Relaxed point defects in Ba2ZrSe2S2 (I4/mmm)

Each is one defect in a periodic cell, named by the atoms that it adds and removes. Nearby atoms may have rearranged, and its site needn't be the most stable one. Unless it was free, the lattice is the bulk crystal's, which may come from another functional.

One S vacancy (Ba16S15Se16Zr8, charge +2), relaxed in r2SCAN:
55
Lattice="-9.9879 0 0 0 -9.9879 0 -4.9939 -4.9939 16.4713" pbc="T T T"
S -7.518 -5.154 0
Zr -0.003 -4.893 -0.001
S -0.003 -2.499 0
Ba -7.411 -2.499 2.322
Ba -2.58 -2.499 2.323
Ba -7.354 -7.503 2.399
Ba -2.636 -7.482 2.4
Se -10.002 -9.688 2.585
Se -9.976 -5.28 2.588
Se -4.99 -10.043 2.704
Se -4.996 -4.939 2.702
Se -7.521 -2.496 5.483
Se -2.458 -2.502 5.483
Se -7.469 -7.496 5.56
Se -2.514 -7.489 5.56
Ba -9.988 -9.951 5.94
Ba -9.984 -5.033 5.942
Ba -4.989 -9.983 5.99
Ba -4.992 -4.999 5.99
S -7.49 -9.988 8.233
S -2.496 -9.988 8.233
S -7.49 -4.994 8.233
S -2.496 -4.994 8.233
S -9.986 -2.497 8.188
Zr -7.499 -2.496 8.196
S -4.992 -2.496 8.211
Zr -2.487 -2.498 8.195
Zr -12.493 -7.49 8.271
S -9.987 -7.493 8.254
Zr -7.48 -7.492 8.272
S -4.992 -7.491 8.279
Ba -9.989 -9.993 10.476
Ba -4.992 -10.024 10.525
Ba -9.986 -4.99 10.476
Ba -4.995 -4.955 10.523
Se -12.465 -12.485 10.907
Se -7.509 -12.481 10.907
Se -12.52 -7.485 10.984
Se -7.458 -7.491 10.984
Se -9.989 -9.938 13.762
Se -9.983 -5.051 13.763
Se -4.976 -10.276 13.88
Se -5 -4.699 13.88
Ba -12.346 -12.498 14.067
Ba -7.627 -12.477 14.066
Ba -12.405 -7.494 14.145
Ba -7.574 -7.496 14.144
Zr -9.985 -14.961 16.469
S -12.52 -14.819 16.469
S -7.464 -14.833 16.465
S -9.987 -12.488 16.468
S -7.454 -10.173 16.469
Zr -9.999 -10.013 16.467
S -9.985 -7.494 16.469
Zr -4.998 -5.096 16.469

One S vacancy (Ba16S15Se16Zr8, charge +1, atomic moments summing to 0.6 μB), loosely relaxed in r2SCAN:
55
Lattice="-9.9879 0 0 0 -9.9879 0 -4.9939 -4.9939 16.4713" pbc="T T T"
S -7.518 -5.123 -0.002
Zr -0.01 -4.887 -0.001
S -0.001 -2.499 -0.001
Ba -7.413 -2.504 2.267
Ba -2.578 -2.494 2.267
Ba -7.349 -7.495 2.357
Ba -2.643 -7.487 2.359
Se -9.996 -9.693 2.605
Se -9.985 -5.282 2.607
Se -4.994 -10.036 2.724
Se -4.996 -4.945 2.724
Se -7.52 -2.497 5.486
Se -2.46 -2.501 5.487
Se -7.468 -7.495 5.564
Se -2.516 -7.491 5.565
Ba -9.987 -9.948 5.917
Ba -9.985 -5.036 5.919
Ba -4.99 -9.981 5.972
Ba -4.992 -5.002 5.972
S -7.49 -9.988 8.233
S -2.495 -9.988 8.233
S -7.49 -4.994 8.233
S -2.496 -4.994 8.233
S -9.986 -2.497 8.185
Zr -7.499 -2.497 8.192
S -4.992 -2.496 8.211
Zr -2.486 -2.497 8.192
Zr -12.493 -7.491 8.275
S -9.987 -7.492 8.255
Zr -7.48 -7.492 8.275
S -4.993 -7.491 8.282
Ba -9.989 -9.996 10.494
Ba -4.992 -10.028 10.549
Ba -9.988 -4.988 10.495
Ba -4.994 -4.952 10.547
Se -12.463 -12.485 10.903
Se -7.511 -12.482 10.903
Se -12.519 -7.488 10.98
Se -7.46 -7.491 10.981
Se -9.986 -9.944 13.742
Se -9.985 -5.046 13.741
Se -4.985 -10.279 13.861
Se -4.996 -4.705 13.859
Ba -12.34 -12.492 14.108
Ba -7.632 -12.485 14.109
Ba -12.406 -7.499 14.198
Ba -7.569 -7.489 14.199
Zr -9.991 -14.968 16.468
S -12.508 -14.861 16.468
S -7.464 -14.857 16.467
S -9.988 -12.488 16.469
S -7.466 -10.118 16.469
Zr -9.987 -10.008 16.467
S -9.988 -7.494 16.468
Zr -14.973 -5.103 16.468

One Se vacancy (Ba16S16Se15Zr8, charge +2), loosely relaxed in r2SCAN:
55
Lattice="-9.9879 0 0 0 -9.9879 0 -4.9939 -4.9939 16.4713" pbc="T T T"
Zr -4.996 -9.992 0.043
Zr -9.985 -4.994 0.043
S -7.551 -9.993 0.196
S -2.428 -10.006 0.19
S -9.977 -7.562 0.201
S -9.98 -2.439 0.183
Ba -7.364 -7.373 2.296
Ba -2.614 -7.375 2.283
Ba -7.363 -2.625 2.286
Ba -2.614 -2.623 2.294
Se -4.985 -9.987 2.711
Se -9.985 -4.987 2.71
Se -4.988 -4.996 2.695
Se -7.557 -7.562 5.492
Se -2.423 -7.562 5.489
Se -7.551 -2.433 5.489
Se -2.426 -2.432 5.49
Ba -4.991 -9.99 5.951
Ba -9.984 -4.996 5.951
Ba -4.992 -4.996 5.954
Ba -9.984 -9.989 6.091
Zr -7.49 -7.492 8.231
S -4.992 -7.494 8.172
Zr -2.496 -7.492 8.224
S -7.49 -4.996 8.174
S -2.494 -4.996 8.173
Zr -7.489 -2.499 8.225
S -4.991 -2.498 8.176
Zr -2.495 -2.498 8.228
S -9.986 -12.486 8.257
S -12.481 -9.99 8.26
S -7.49 -9.989 8.261
S -9.986 -7.494 8.263
Ba -4.991 -4.995 10.392
Ba -9.988 -9.989 10.503
Ba -4.992 -9.988 10.526
Ba -9.988 -4.995 10.526
Se -12.508 -12.511 10.939
Se -7.465 -12.514 10.936
Se -12.513 -7.464 10.936
Se -7.46 -7.464 10.94
Se -4.985 -4.991 13.639
Se -9.981 -9.992 13.724
Se -4.987 -9.998 13.832
Se -9.984 -5.001 13.833
Ba -12.453 -12.461 14.159
Ba -7.521 -12.453 14.154
Ba -12.449 -7.528 14.156
Ba -7.513 -7.521 14.162
Zr -4.993 -4.994 16.112
S -9.976 -12.484 16.448
S -12.473 -9.997 16.45
Zr -9.985 -9.992 16.371
S -7.493 -9.997 16.451
S -9.985 -7.503 16.453

One Ba vacancy (Ba15S16Se16Zr8, charge -2), loosely relaxed in r2SCAN:
55
Lattice="-9.9879 0 0 0 -9.9879 0 -4.9939 -4.9939 16.4713" pbc="T T T"
S -4.995 -7.496 0.004
S -7.493 -4.995 0.002
S -2.494 -4.994 0.005
S -4.994 -2.497 0.004
Zr -9.987 -9.989 0.086
Ba -7.507 -7.507 2.322
Ba -2.485 -7.505 2.317
Ba -7.504 -2.486 2.32
Ba -2.482 -2.483 2.322
Se -9.989 -9.987 2.711
Se -4.996 -9.991 2.713
Se -9.989 -4.992 2.713
Se -4.995 -4.992 2.683
Se -7.372 -7.377 5.52
Se -2.617 -7.373 5.519
Se -7.371 -2.617 5.518
Se -2.611 -2.615 5.52
Ba -4.996 -9.988 5.979
Ba -9.986 -4.991 5.98
Ba -4.996 -4.993 6.014
S -7.44 -9.989 8.215
S -2.553 -9.987 8.214
Zr -7.501 -7.498 8.159
Zr -2.484 -7.506 8.152
S -9.992 -7.437 8.21
S -9.99 -2.55 8.217
Zr -7.508 -2.481 8.157
Zr -2.49 -2.489 8.16
S -4.996 -12.494 8.326
S -4.995 -7.48 8.331
S -12.5 -4.995 8.326
S -7.482 -4.994 8.328
Ba -9.99 -9.985 10.405
Ba -4.997 -9.987 10.485
Ba -9.992 -4.996 10.484
Ba -4.995 -4.994 10.515
Se -7.523 -12.453 10.955
Se -12.458 -12.449 10.953
Se -12.457 -7.521 10.954
Se -7.526 -7.521 10.955
Se -9.986 -9.993 13.753
Se -4.992 -9.99 13.755
Se -9.987 -4.996 13.756
Se -4.993 -4.997 13.772
Ba -7.489 -12.488 14.149
Ba -12.486 -7.49 14.147
Ba -12.484 -12.487 14.151
Ba -7.489 -7.491 14.152
S -4.994 -12.48 16.449
S -12.479 -4.995 16.449
Zr -9.988 -9.99 16.465
Zr -4.993 -9.989 16.458
S -4.993 -7.497 16.451
Zr -9.987 -4.996 16.458
S -7.497 -4.994 16.451

One interstitial S atom (Ba16S17Se16Zr8, charge -2), relaxed in r2SCAN:
57
Lattice="-9.9879 0 0 0 -9.9879 0 -4.9939 -4.9939 16.4713" pbc="T T T"
Zr -9.95 -4.997 0.03
Zr -5.035 -4.999 0.029
S -2.498 -4.994 0.144
Ba -7.499 -7.578 2.238
Ba -7.491 -2.417 2.24
Ba -2.521 -7.439 2.382
Ba -2.481 -2.543 2.382
Se -9.523 -4.987 2.577
Se -5.466 -5.011 2.577
Se -9.981 -9.988 2.708
Se -5.006 -9.988 2.707
S -2.495 -4.989 4.116
Se -7.491 -7.505 5.526
Se -7.49 -2.489 5.525
Se -2.509 -7.962 5.651
Se -2.487 -2.031 5.653
Ba -10.037 -4.979 5.85
Ba -4.944 -5.018 5.849
Ba -9.907 -9.986 5.991
Ba -5.078 -9.994 5.994
S -2.5 -4.995 8.087
Zr -2.5 -12.447 8.2
S -9.986 -7.488 8.238
Zr -7.495 -7.472 8.246
Zr -2.503 -7.532 8.201
Zr -7.494 -2.517 8.247
S -5.002 -2.504 8.24
S -9.983 -12.484 8.257
S -7.493 -9.989 8.28
S -5.004 -7.49 8.258
S -7.496 -4.994 8.255
S -12.491 -9.989 8.634
Ba -10.036 -4.997 10.497
Ba -4.951 -4.993 10.497
Ba -9.957 -9.978 10.554
Ba -5.037 -9.996 10.554
Se -12.492 -12.625 10.974
Se -7.489 -12.499 10.955
Se -7.498 -7.478 10.954
Se -12.481 -7.352 10.976
Se -9.846 -9.983 13.727
Se -5.136 -9.997 13.728
Se -9.972 -5.001 13.749
Se -5.009 -4.995 13.748
Ba -12.494 -12.527 14.149
Ba -7.491 -12.445 14.206
Ba -12.474 -7.458 14.15
Ba -7.49 -7.538 14.206
S -12.485 -9.993 16.069
S -9.985 -12.495 16.444
S -4.991 -7.487 16.445
S -12.487 -4.995 16.423
S -7.492 -5.001 16.447
S -5.003 -12.493 16.463
S -9.985 -7.489 16.468
Zr -9.971 -4.998 16.458
Zr -5.015 -4.997 16.457

One interstitial Se atom (Ba16S16Se17Zr8, charge -2), relaxed in r2SCAN:
57
Lattice="-9.9879 0 0 0 -9.9879 0 -4.9939 -4.9939 16.4713" pbc="T T T"
Zr -9.948 -4.997 0.055
Zr -5.035 -4.999 0.056
S -2.497 -4.993 0.162
Ba -7.5 -7.583 2.239
Ba -7.49 -2.415 2.242
Ba -2.526 -7.526 2.341
Ba -2.48 -2.45 2.339
Se -9.503 -4.986 2.588
Se -5.485 -5.015 2.591
Se -9.975 -9.989 2.698
Se -5.014 -9.986 2.7
Se -2.493 -4.985 4.118
Se -7.491 -7.513 5.534
Se -7.49 -2.485 5.531
Se -2.511 -7.979 5.644
Se -2.487 -2.01 5.645
Ba -9.943 -4.979 5.891
Ba -5.034 -5.021 5.89
Ba -9.901 -9.986 5.988
Ba -5.084 -9.995 5.992
S -2.499 -4.998 8.069
Zr -2.501 -12.449 8.176
S -9.985 -7.486 8.237
Zr -2.502 -7.534 8.177
S -5.004 -2.507 8.24
S -9.981 -12.484 8.257
S -7.493 -9.989 8.284
Zr -7.495 -7.479 8.274
S -5.006 -7.49 8.259
S -7.495 -4.994 8.283
Zr -7.494 -2.511 8.274
S -12.492 -9.99 8.623
Ba -10.051 -4.997 10.496
Ba -4.935 -4.991 10.497
Ba -9.979 -9.979 10.559
Ba -5.015 -9.996 10.561
Se -12.49 -12.622 10.971
Se -7.488 -12.499 10.962
Se -7.498 -7.477 10.962
Se -12.482 -7.353 10.969
Se -9.85 -9.984 13.732
Se -5.134 -9.996 13.732
Se -9.974 -5.005 13.743
Se -5.007 -4.991 13.739
Ba -12.495 -12.506 14.143
Ba -12.476 -7.479 14.142
Ba -7.487 -12.427 14.207
Ba -7.493 -7.555 14.207
S -12.484 -9.991 16.076
S -9.985 -12.498 16.439
S -4.991 -7.483 16.444
S -12.487 -4.996 16.42
Zr -9.977 -4.998 16.432
S -7.492 -5 16.418
Zr -5.009 -4.996 16.428
S -5.004 -12.495 16.463
S -9.983 -7.487 16.468

One interstitial Ba atom (Ba17S16Se16Zr8, charge +2), loosely relaxed in r2SCAN:
57
Lattice="-9.9879 0 0 0 -9.9879 0 -4.9939 -4.9939 16.4713" pbc="T T T"
S -0.021 -7.492 0.002
S -4.971 -2.504 0.004
Zr -9.987 -4.997 0.059
Zr -4.993 -4.998 0.059
S -2.497 -4.999 0.55
Ba -2.506 -7.901 2.119
Ba -2.489 -2.091 2.119
Ba -7.496 -7.545 2.295
Ba -7.492 -2.446 2.297
Se -9.957 -9.987 2.647
Se -5.028 -9.991 2.645
Se -9.675 -4.985 2.803
Se -5.312 -5.006 2.803
Ba -2.498 -4.995 4.102
Se -2.51 -7.797 5.429
Se -2.489 -2.197 5.429
Se -7.494 -7.525 5.586
Se -7.49 -2.467 5.586
Ba -9.942 -9.989 5.934
Ba -5.045 -9.992 5.934
Ba -9.591 -4.986 6.111
Ba -5.395 -5.003 6.112
S -2.501 -4.995 7.707
S -9.995 -7.471 8.228
S -4.999 -7.479 8.245
Zr -2.502 -7.49 8.177
S -9.989 -2.518 8.246
S -4.994 -2.516 8.229
Zr -2.5 -2.496 8.18
S -12.484 -9.989 8.271
S -7.497 -9.988 8.298
Zr -7.494 -12.446 8.354
Zr -7.497 -7.53 8.353
S -7.493 -4.995 8.403
Ba -10.027 -5.001 10.52
Ba -4.96 -4.987 10.519
Ba -10.02 -9.99 10.553
Ba -4.971 -9.985 10.554
Se -12.49 -12.585 10.87
Se -12.488 -7.39 10.87
Se -7.487 -12.444 10.988
Se -7.503 -7.532 10.987
Se -10.031 -5.007 13.712
Se -4.949 -4.99 13.713
Se -9.878 -9.991 13.835
Se -5.103 -9.993 13.835
Ba -12.481 -12.459 14.152
Ba -7.484 -12.452 14.182
Ba -12.487 -7.524 14.151
Ba -7.498 -7.53 14.181
Zr -10.028 -4.999 16.344
S -7.492 -4.997 16.294
Zr -4.956 -4.996 16.347
S -12.485 -9.99 16.424
S -12.486 -5.001 16.405
S -9.972 -12.49 16.458
S -5.015 -7.493 16.456

One interstitial Zr atom (Ba16S16Se16Zr9, charge +4), loosely relaxed in r2SCAN:
57
Lattice="-9.9879 0 0 0 -9.9879 0 -4.9939 -4.9939 16.4713" pbc="T T T"
S -7.491 -4.996 0.129
S -2.497 -5.001 0.785
Ba -2.507 -7.984 2.035
Ba -2.489 -2.013 2.03
Ba -7.498 -7.563 2.283
Ba -7.489 -2.43 2.286
Se -9.962 -9.988 2.635
Se -5.025 -9.992 2.634
Se -9.929 -4.973 2.844
Se -5.058 -5.013 2.843
Zr -2.5 -4.993 3.601
Se -2.488 -6.997 5.189
Se -2.503 -2.991 5.185
Se -7.493 -7.513 5.523
Se -7.486 -2.48 5.527
Ba -9.841 -9.992 5.884
Ba -5.139 -9.996 5.884
Ba -9.761 -4.993 6.123
Ba -5.218 -4.991 6.125
S -2.496 -9.987 7.733
Zr -7.489 -12.467 8.242
S -10.013 -12.444 8.158
S -4.969 -12.447 8.17
S -10.013 -7.527 8.167
Zr -7.493 -7.506 8.238
S -4.969 -7.535 8.157
S -7.492 -9.987 8.251
S -12.486 -4.994 8.3
S -7.491 -4.994 8.329
Zr -12.484 -12.455 8.409
Zr -12.487 -7.52 8.41
Ba -9.902 -9.995 10.528
Ba -5.081 -9.982 10.529
Ba -9.966 -4.993 10.486
Ba -5.017 -4.991 10.485
Se -7.491 -12.494 10.912
Se -12.485 -12.288 10.936
Se -12.487 -7.687 10.936
Se -7.493 -7.484 10.909
Se -10.1 -5.002 13.678
Se -4.881 -4.99 13.678
Se -9.818 -9.996 13.846
Se -5.164 -9.991 13.846
Ba -7.484 -12.52 14.098
Ba -7.502 -7.457 14.097
Ba -12.483 -12.447 14.198
Ba -12.487 -7.532 14.198
S -7.492 -4.995 16.18
Zr -10.031 -4.995 16.301
Zr -4.957 -4.993 16.302
S -9.962 -12.485 16.441
S -9.952 -7.504 16.45
S -5.028 -7.496 16.432
S -12.487 -5.005 16.425
S -5.024 -12.479 16.454
Zr -9.968 -9.989 16.453
Zr -5.017 -9.987 16.453

S in place of one Ba atom (Ba15S17Se16Zr8, charge +2), loosely relaxed in r2SCAN:
56
Lattice="-9.9879 0 0 0 -9.9879 0 -4.9939 -4.9939 16.4713" pbc="T T T"
Zr -4.997 -9.987 0.03
S -9.979 -7.512 0.002
S -7.485 -4.976 0.011
Zr -4.996 -4.993 0.009
S -2.498 -4.978 0.012
Zr -9.989 -4.949 0.04
S -7.546 -9.988 0.101
S -2.441 -9.994 0.11
S -4.986 -2.501 0.071
S -9.985 -2.406 0.201
Ba -7.478 -7.458 2.203
Ba -2.508 -7.455 2.197
Ba -7.438 -2.532 2.338
Ba -2.539 -2.523 2.345
Se -4.996 -9.919 2.734
Se -4.993 -5.084 2.743
Se -9.989 -5.029 2.715
Se -9.991 -9.717 3.267
S -9.997 -9.009 5.358
Se -8.109 -7.732 5.5
Se -1.894 -7.73 5.495
Se -7.42 -2.559 5.534
Se -2.574 -2.55 5.53
Ba -5.001 -10.201 5.969
Ba -10.005 -4.806 5.96
Ba -4.994 -4.793 5.957
S -5.005 -7.482 7.642
S -7.499 -5.072 8.127
S -2.504 -5.073 8.141
S -9.996 -2.538 8.247
Zr -7.523 -2.509 8.188
Zr -2.484 -2.511 8.193
S -7.393 -10.022 8.291
S -2.607 -10.02 8.274
S -5.004 -2.559 8.297
Zr -12.489 -7.56 8.418
Zr -7.496 -7.558 8.409
S -9.996 -7.525 8.497
Ba -9.994 -10.123 10.447
Ba -5.001 -4.984 10.379
Ba -9.995 -4.961 10.526
Ba -4.992 -10.148 10.57
Se -12.473 -12.588 10.943
Se -7.515 -12.591 10.945
Se -12.733 -7.507 10.966
Se -7.263 -7.501 10.959
Se -4.994 -5.035 13.606
Se -9.986 -9.951 13.746
Se -4.991 -9.938 13.833
Se -9.983 -5.048 13.815
Ba -12.429 -12.432 14.152
Ba -7.548 -12.426 14.151
Ba -12.44 -7.538 14.209
Ba -7.528 -7.535 14.212
Zr -4.997 -4.964 16.068
S -9.981 -12.486 16.423

S in place of one Ba atom (Ba15S17Se16Zr8, charge -2), relaxed in r2SCAN:
56
Lattice="-9.9879 0 0 0 -9.9879 0 -4.9939 -4.9939 16.4713" pbc="T T T"
S -7.498 -4.829 0.01
S -4.821 -2.538 0.017
S -0.266 -2.528 0.01
Zr -4.951 -0.036 0.027
S -2.496 -5.26 0.102
Zr -4.982 -5.062 0.051
Zr -9.983 -5.04 0.068
S -7.483 -0.211 0.057
S -9.788 -7.564 0.154
Ba -2.296 -7.68 2.444
Ba -7.401 -7.448 2.422
Ba -2.609 -2.716 2.4
Ba -7.426 -2.542 2.362
Se -10.157 -10.556 2.564
Se -4.921 -10.025 2.726
Se -5.022 -5.028 2.737
Se -9.944 -4.941 2.748
S -9.75 -8.859 3.922
Se -7.282 -7.273 5.625
Se -2.733 -7.307 5.6
Se -7.375 -2.597 5.555
Se -2.627 -2.625 5.581
Ba -5.007 -9.971 6.02
Ba -10.002 -4.993 6.025
Ba -5.006 -4.95 6.098
Zr -2.506 -12.457 8.215
Zr -7.531 -12.448 8.181
S -2.577 -9.977 8.242
Zr -7.517 -7.48 8.212
Zr -2.51 -7.491 8.194
S -10.008 -7.429 8.24
S -7.449 -9.97 8.254
S -10.007 -2.535 8.253
S -5.014 -12.477 8.375
S -5.013 -7.471 8.427
S -12.508 -4.981 8.406
S -7.511 -4.968 8.385
Ba -10.004 -9.968 10.422
Ba -5.013 -9.977 10.544
Ba -10.01 -4.991 10.525
Ba -5.02 -4.978 10.502
Se -12.469 -12.42 10.998
Se -7.538 -12.438 10.983
Se -12.457 -7.544 10.997
Se -7.554 -7.5 11.006
Se -4.934 -5.019 13.717
Se -5.03 -10.05 13.839
Se -9.963 -10.005 13.79
Se -10.055 -5.03 13.785
Ba -7.551 -12.452 14.145
Ba -12.487 -12.493 14.179
Ba -12.432 -7.536 14.163
Ba -7.531 -7.536 14.16
S -7.495 -14.775 16.335
Zr -4.961 -5.05 16.323
S -10.197 -12.518 16.453

S in place of one Ba atom (Ba15S17Se16Zr8, charge -4), loosely relaxed in r2SCAN:
56
Lattice="-9.9879 0 0 0 -9.9879 0 -4.9939 -4.9939 16.4713" pbc="T T T"
S -5.038 -7.481 -0.001
S -0.007 -7.475 0.007
Zr -5.052 -4.991 0.038
S -2.533 -5.007 0.002
Zr -0.018 -4.987 0.007
S -4.999 -2.5 0.028
S -7.509 -10.009 0.146
Zr -4.97 -9.985 0.064
Zr -0.056 -9.98 0.103
Ba -2.505 -7.43 2.301
Ba -2.514 -2.558 2.31
Ba -7.531 -7.577 2.438
Ba -7.594 -2.432 2.443
Se -10.442 -9.993 2.616
Se -4.56 -9.967 2.599
Se -10.04 -4.995 2.737
Se -5.038 -4.999 2.728
S -7.479 -10 4.106
Se -2.671 -7.369 5.552
Se -2.66 -2.629 5.556
Se -7.487 -7.041 5.686
Se -7.498 -2.982 5.682
Ba -5.14 -9.977 5.894
Ba -10.103 -5.002 6.036
Ba -4.993 -4.997 6.095
Zr -2.549 -12.462 8.193
S -7.52 -9.994 8.166
S -2.568 -9.991 8.241
Zr -7.561 -7.472 8.201
Zr -2.545 -7.525 8.192
Zr -7.571 -2.522 8.191
S -5.049 -12.483 8.343
S -10.057 -7.411 8.294
S -10.057 -2.58 8.307
S -5.048 -7.488 8.362
S -2.57 -4.997 8.383
S -7.506 -4.999 8.66
Ba -10.016 -9.987 10.44
Ba -5.089 -9.987 10.496
Ba -10.069 -5.002 10.56
Ba -4.992 -4.985 10.574
Se -12.532 -12.431 10.988
Se -7.572 -12.362 11.022
Se -7.582 -7.624 11.024
Se -12.529 -7.549 10.99
Se -10.157 -5.003 13.748
Se -4.878 -4.987 13.748
Se -10.032 -9.98 13.778
Se -5.037 -9.995 13.775
Ba -12.514 -12.531 14.21
Ba -7.528 -12.437 14.165
Ba -7.545 -7.519 14.171
Ba -12.512 -7.438 14.21
S -7.511 -4.969 16.069
S -12.525 -9.96 16.449
S -5.053 -7.5 16.457

S in place of one Ba atom (Ba15S17Se16Zr8, charge -1, atomic moments summing to 0.6 μB), relaxed in r2SCAN:
56
Lattice="-9.9879 0 0 0 -9.9879 0 -4.9939 -4.9939 16.4713" pbc="T T T"
Zr -4.986 -5.046 0.005
S -7.492 -4.831 0.008
S -4.827 -2.533 0.033
Zr -4.971 -0.029 0.042
S -2.494 -5.209 0.055
Zr -9.983 -5 0.059
S -0.226 -2.476 0.09
S -7.491 -0.209 0.052
S -9.801 -7.533 0.173
Ba -2.433 -7.528 2.385
Ba -7.438 -7.439 2.388
Ba -2.591 -2.661 2.394
Ba -7.394 -2.58 2.365
Se -10.055 -10.443 2.696
Se -4.959 -10.002 2.732
Se -4.997 -5.059 2.724
Se -9.963 -4.922 2.744
S -9.873 -8.8 4.137
Se -7.384 -7.396 5.577
Se -2.647 -7.338 5.577
Se -7.351 -2.616 5.55
Se -2.647 -2.643 5.57
Ba -5.001 -9.998 6.018
Ba -10.004 -4.994 6.021
Ba -5.008 -4.997 6.061
S -2.562 -9.994 8.242
Zr -2.496 -7.51 8.227
S -10 -2.552 8.237
Zr -7.519 -2.483 8.174
Zr -2.503 -2.489 8.196
S -7.446 -9.997 8.273
Zr -7.523 -7.511 8.272
S -5.011 -7.487 8.308
S -10.003 -7.439 8.276
S -7.493 -5.005 8.324
S -5.007 -12.494 8.365
S -12.507 -5 8.37
Ba -10.009 -10.013 10.413
Ba -4.997 -10.009 10.53
Ba -10.006 -4.974 10.52
Ba -5.011 -4.992 10.478
Se -12.463 -12.451 10.984
Se -7.536 -12.492 10.968
Se -12.502 -7.538 10.98
Se -7.507 -7.51 10.991
Se -4.956 -4.993 13.724
Se -9.97 -9.995 13.767
Se -5.014 -10.015 13.839
Se -10.007 -5.043 13.797
Ba -7.556 -12.472 14.146
Ba -12.477 -12.471 14.17
Ba -12.426 -7.529 14.159
Ba -7.518 -7.534 14.186
Zr -4.97 -4.999 16.31
S -7.481 -14.788 16.445
S -10.182 -12.51 16.454

S in place of one Zr atom (Ba16S17Se16Zr7, charge -2), loosely relaxed in r2SCAN:
56
Lattice="-9.9879 0 0 0 -9.9879 0 -4.9939 -4.9939 16.4713" pbc="T T T"
S -4.962 -7.496 0.008
S -7.501 -4.955 0.005
Zr -5 -4.995 0.116
S -2.506 -9.955 0.208
S -9.959 -2.494 0.171
Ba -7.653 -7.653 2.205
Ba -2.307 -7.583 2.279
Ba -2.409 -2.405 2.294
Ba -7.591 -2.301 2.275
Se -4.973 -9.996 2.725
Se -9.996 -4.958 2.717
Se -4.984 -4.979 2.739
Se -9.953 -9.952 2.962
Se -7.449 -7.452 5.523
Se -2.525 -7.446 5.551
Se -7.446 -2.529 5.551
Se -2.525 -2.525 5.56
Ba -4.984 -9.991 5.92
Ba -9.993 -4.982 5.917
Ba -4.988 -4.986 5.931
Ba -9.993 -9.992 6.01
Zr -7.494 -12.481 8.242
S -7.482 -9.988 8.227
S -2.515 -9.985 8.228
Zr -12.485 -7.494 8.244
S -9.989 -7.479 8.226
Zr -7.497 -7.493 8.194
S -4.996 -7.508 8.244
S -7.507 -4.996 8.243
S -9.986 -2.517 8.225
Zr -12.483 -12.484 8.266
S -4.993 -12.479 8.261
S -12.481 -4.992 8.26
Ba -5.015 -5.016 10.395
Ba -9.998 -9.997 10.55
Ba -4.994 -9.986 10.533
Ba -9.986 -4.992 10.536
Se -7.513 -12.46 10.947
Se -12.442 -12.44 10.943
Se -12.458 -7.507 10.948
Se -7.507 -7.507 10.92
Se -4.734 -4.768 13.411
Se -5.015 -9.9 13.728
Se -9.876 -5.02 13.732
Se -10.018 -10.026 13.762
Ba -7.652 -7.663 14.15
Ba -12.48 -12.485 14.258
Ba -7.428 -12.531 14.254
Ba -12.523 -7.425 14.253
S -5.718 -5.707 15.578
S -5.005 -12.496 16.423
Zr -4.999 -10.114 16.44
S -12.494 -5.003 16.426
Zr -10.109 -4.995 16.445
S -7.511 -9.988 16.46
S -9.985 -7.51 16.457

S in place of one Zr atom (Ba16S17Se16Zr7, charge -1, atomic moments summing to 0.7 μB), loosely relaxed in r2SCAN:
56
Lattice="-9.9879 0 0 0 -9.9879 0 -4.9939 -4.9939 16.4713" pbc="T T T"
S -4.919 -7.503 0.02
S -7.509 -4.903 0.02
S -2.414 -9.926 0.217
Zr -5.012 -5.007 0.152
S -9.94 -2.392 0.176
Ba -7.625 -7.626 2.218
Ba -2.268 -7.542 2.314
Ba -2.417 -2.412 2.319
Ba -7.555 -2.259 2.309
Se -4.887 -9.978 2.68
Se -4.983 -4.981 2.746
Se -9.985 -4.875 2.672
Se -9.918 -9.916 2.953
Se -7.449 -7.452 5.51
Se -2.516 -7.457 5.556
Se -7.454 -2.525 5.554
Se -2.518 -2.519 5.562
Ba -4.969 -9.999 5.92
Ba -9.996 -4.967 5.917
Ba -4.987 -4.985 5.948
Ba -10.001 -10.001 6.006
Zr -7.494 -12.485 8.244
S -7.485 -9.991 8.219
Zr -12.486 -7.494 8.247
S -9.992 -7.482 8.22
Zr -7.5 -7.497 8.165
S -4.997 -7.508 8.241
S -7.506 -4.998 8.244
S -4.998 -12.489 8.266
S -2.519 -9.992 8.256
S -12.492 -4.998 8.265
Zr -12.494 -2.506 8.268
S -9.993 -2.523 8.256
Ba -5.037 -5.04 10.424
Ba -10.01 -10.008 10.524
Ba -5.006 -9.984 10.526
Ba -9.983 -5.005 10.529
Se -7.507 -7.509 10.893
Se -12.492 -12.487 10.965
Se -7.495 -12.467 10.956
Se -12.468 -7.488 10.957
Se -4.74 -4.787 13.551
Se -5.016 -9.86 13.739
Se -9.835 -5.024 13.743
Se -10.078 -10.086 13.754
Ba -7.795 -7.81 14.029
Ba -7.467 -12.485 14.241
Ba -12.477 -7.464 14.239
Ba -12.451 -12.452 14.272
S -5.884 -5.865 15.49
S -4.982 -12.482 16.411
Zr -5.016 -10.116 16.42
S -12.477 -4.982 16.414
Zr -10.111 -5.014 16.423
S -7.511 -9.956 16.457
S -9.949 -7.509 16.458
